Relaxed structures from a DFT study of the aqueous cleavage of the Zn-O bond of Zn(OH)(H2O)2-OGa(OH)2(H2O) (a cluster model of an oxide of In, Ga, Zn or Sn, such as IGZO or ITO) by oxalic acid; 3 further explicit waters

They can include metastable forms and fragments. Learned potentials proposed many of the starting structures.

The reactants' complex (2 C, 1 Ga, 17 H, 14 O and 1 Zn atoms, singlet), relaxed in B3LYP-D4 in a continuum of water:
35
pbc="F F F"
O 1.265 2.51 -1.642
Ga 1.466 0.684 -1.815
O 2.487 -0.014 -3.162
O 2.385 0.017 -0.249
O -0.29 0.05 -1.676
Zn -1.619 0.935 -0.455
O -1.372 2.729 -1.607
O -2 -0.804 0.623
O -3.648 1.138 -0.81
O 1.058 0.29 1.941
C 0.797 -0.732 2.658
O 1.385 -1.834 2.595
C -0.349 -0.581 3.678
O -0.034 -0.412 4.875
O -1.523 -0.651 3.21
O -0.859 1.904 1.187
O 2.221 -2.573 0.163
O -0.349 -2.536 -0.786
H 1.873 3.016 -2.201
H 2.135 0.212 -4.035
H 1.894 0.175 0.635
H 2.49 -0.979 -0.26
H -1.7 3.529 -1.168
H -1.792 -0.751 1.605
H -1.46 -1.543 0.262
H -3.896 1.54 -1.659
H -4.168 0.32 -0.736
H -0.381 2.84 -1.688
H 0.577 -2.709 -0.492
H -0.47 2.764 0.964
H -0.114 1.349 1.57
H 2.021 -2.38 1.121
H 2.905 -3.258 0.147
H -0.634 -3.321 -1.277
H -0.302 -0.923 -1.514

The products' complex (2 C, 1 Ga, 17 H, 14 O and 1 Zn atoms, singlet), relaxed in B3LYP-D4 in a continuum of water:
35
pbc="F F F"
O -0.156 -0.457 -2.226
Ga -1.363 0.881 -1.83
O -0.404 2.374 -1.037
O -2.279 1.494 -3.291
O -2.339 0.234 -0.383
Zn 0.897 -0.483 1.556
O -1.058 0.042 1.905
O 1.042 -1.552 -0.168
O 0.705 -2.259 2.692
O 4.28 1.567 2.383
C 3.196 1.109 2.011
O 2.643 0.04 2.444
C 2.382 1.877 0.91
O 1.225 1.386 0.678
O 2.875 2.865 0.35
O 1.646 3.686 -2.015
O -0.532 -3.615 0.711
O -2.785 -2.446 -0.197
H 0.453 -0.214 -2.939
H 0.205 2.029 -0.299
H -1.569 0.145 1.042
H -2.835 2.257 -3.072
H -1.539 -0.628 2.417
H 0.572 -2.409 -0.047
H 0.61 -1.111 -0.966
H 0.231 -2.154 3.532
H 0.17 -2.891 2.147
H -3.046 -2.77 -1.072
H 0.241 2.888 -1.611
H 2.147 3.426 -1.202
H 2.125 3.273 -2.751
H -1.397 -3.251 0.379
H -3.176 0.707 -0.262
H -0.54 -4.566 0.527
H -2.628 -1.474 -0.316

An intermediate (2 C, 1 Ga, 17 H, 14 O and 1 Zn atoms, singlet), relaxed in B3LYP-D4 in a continuum of water:
35
pbc="F F F"
O -0.455 -0.804 -2.991
Ga -1.204 0.413 -1.829
O 0.007 1.923 -1.669
O -2.87 1.007 -2.277
O -1.016 -0.352 -0.123
Zn 0.897 -0.959 0.551
O 0.617 0.063 2.461
O 0.17 -2.735 1.469
O 1.13 -2.107 -1.281
O 4.943 -0.422 0.854
C 3.719 -0.412 0.659
O 2.892 -1.296 1.054
C 3.101 0.788 -0.151
O 1.828 0.741 -0.285
O 3.84 1.672 -0.595
O -1.521 1.588 1.683
O -1.138 3.642 -0.077
O -2.358 -2.719 0.409
H -0.137 -0.412 -3.819
H -0.392 2.661 -1.098
H 1.406 0.575 2.695
H -3.2 1.652 -1.632
H -0.114 0.72 2.379
H 0.144 -2.663 2.437
H -0.766 -2.88 1.189
H 0.634 -1.667 -2.027
H 2.06 -2.128 -1.557
H -3.15 -2.746 0.969
H 0.833 1.605 -1.177
H -1.503 0.862 1.006
H -2.368 1.506 2.147
H -1.312 3.005 0.661
H -1.618 -1.12 0.005
H -0.55 4.319 0.293
H -2.547 -3.317 -0.333

An intermediate (2 C, 1 Ga, 17 H, 14 O and 1 Zn atoms, singlet), relaxed in B3LYP-D4 in a continuum of water:
35
pbc="F F F"
O -2.453 -1.661 3.198
Ga -1.101 -1.549 1.966
O -0.857 -3.002 0.848
O 0.558 -1.242 2.903
O -1.444 -0.091 0.856
Zn -0.761 0.119 -1.1
O -2.716 0.874 -1.667
O -1.297 -1.905 -1.535
O -0.136 2.112 -0.631
O 2.017 1.014 0.542
C 1.985 -0.18 0.141
O 1.144 -0.667 -0.667
C 3.044 -1.16 0.677
O 2.705 -1.854 1.687
O 4.14 -1.209 0.086
O -0.296 0.392 -3.181
O 0.398 3.048 -3.207
O 1.012 1.34 3.1
H -2.298 -2.367 3.843
H 0.054 -3.332 0.877
H 1.411 -1.533 2.392
H 0.701 -0.264 3.1
H -3.036 0.548 -2.524
H -2.237 -2.007 -1.751
H -1.154 -2.425 -0.69
H 0.721 1.906 -0.174
H 0.1 2.592 -1.455
H -3.408 0.637 -1.028
H 1.683 1.602 3.748
H 0.001 1.32 -3.34
H 0.437 -0.172 -3.472
H 1.296 3.32 -3.455
H -0.192 3.683 -3.644
H 1.469 1.359 2.228
H -1.491 0.754 1.328

An intermediate (2 C, 1 Ga, 17 H, 14 O and 1 Zn atoms, singlet), relaxed in B3LYP-D4 in a continuum of water:
35
pbc="F F F"
O -2.04 0.525 1.791
Ga -0.244 0.949 2.12
O 0.162 1.081 3.911
O 0.288 2.484 1.199
O 0.782 -0.322 1.192
Zn 1.042 -0.473 -0.836
O 2.141 -2.329 -0.443
O 2.851 0.563 -1.079
O -0.009 1.317 -1.228
O 0.863 -1.104 -2.804
C -0.139 -1.778 -3.198
O -0.361 -2.174 -4.348
C -1.195 -2.134 -2.102
O -0.819 -1.744 -0.906
O -2.237 -2.708 -2.354
O -2.666 0.906 -0.842
O -2.337 -1.996 1.057
O 2.907 2.582 0.647
H -2.643 0.878 2.463
H -0.321 0.423 4.433
H 2.493 -2.729 -1.254
H -0.185 3.288 1.457
H 2.907 -2.229 0.145
H 2.931 1.337 -0.447
H 3.629 0.007 -0.919
H 0.123 1.923 -0.455
H -0.988 1.156 -1.223
H 3.114 3.433 0.233
H -1.512 -1.904 -0.122
H -2.535 0.826 0.138
H -3.184 1.714 -0.965
H -3.261 -2.152 0.808
H 0.804 -1.188 1.623
H -2.303 -1.059 1.416
H 1.943 2.633 0.892

A reactant or product on its own (2 C, 6 H, 7 O and 1 Zn atoms, singlet), relaxed in B3LYP-D4 in a continuum of water:
16
pbc="F F F"
O -1.314 2.995 1.714
C -0.823 1.851 1.645
O 0.369 1.538 1.944
C -1.785 0.715 1.182
O -2.892 0.636 1.725
O -1.404 -0.081 0.242
Zn 0.301 -0.532 -0.549
O 0.883 0.688 -2.041
O 1.683 -0.376 0.888
O 0.289 -2.397 -1.311
H 1.673 0.413 -2.537
H 0.211 0.914 -2.708
H 1.223 0.328 1.463
H 1.797 -1.171 1.433
H 0.053 -2.478 -2.251
H -0.263 -3.043 -0.838
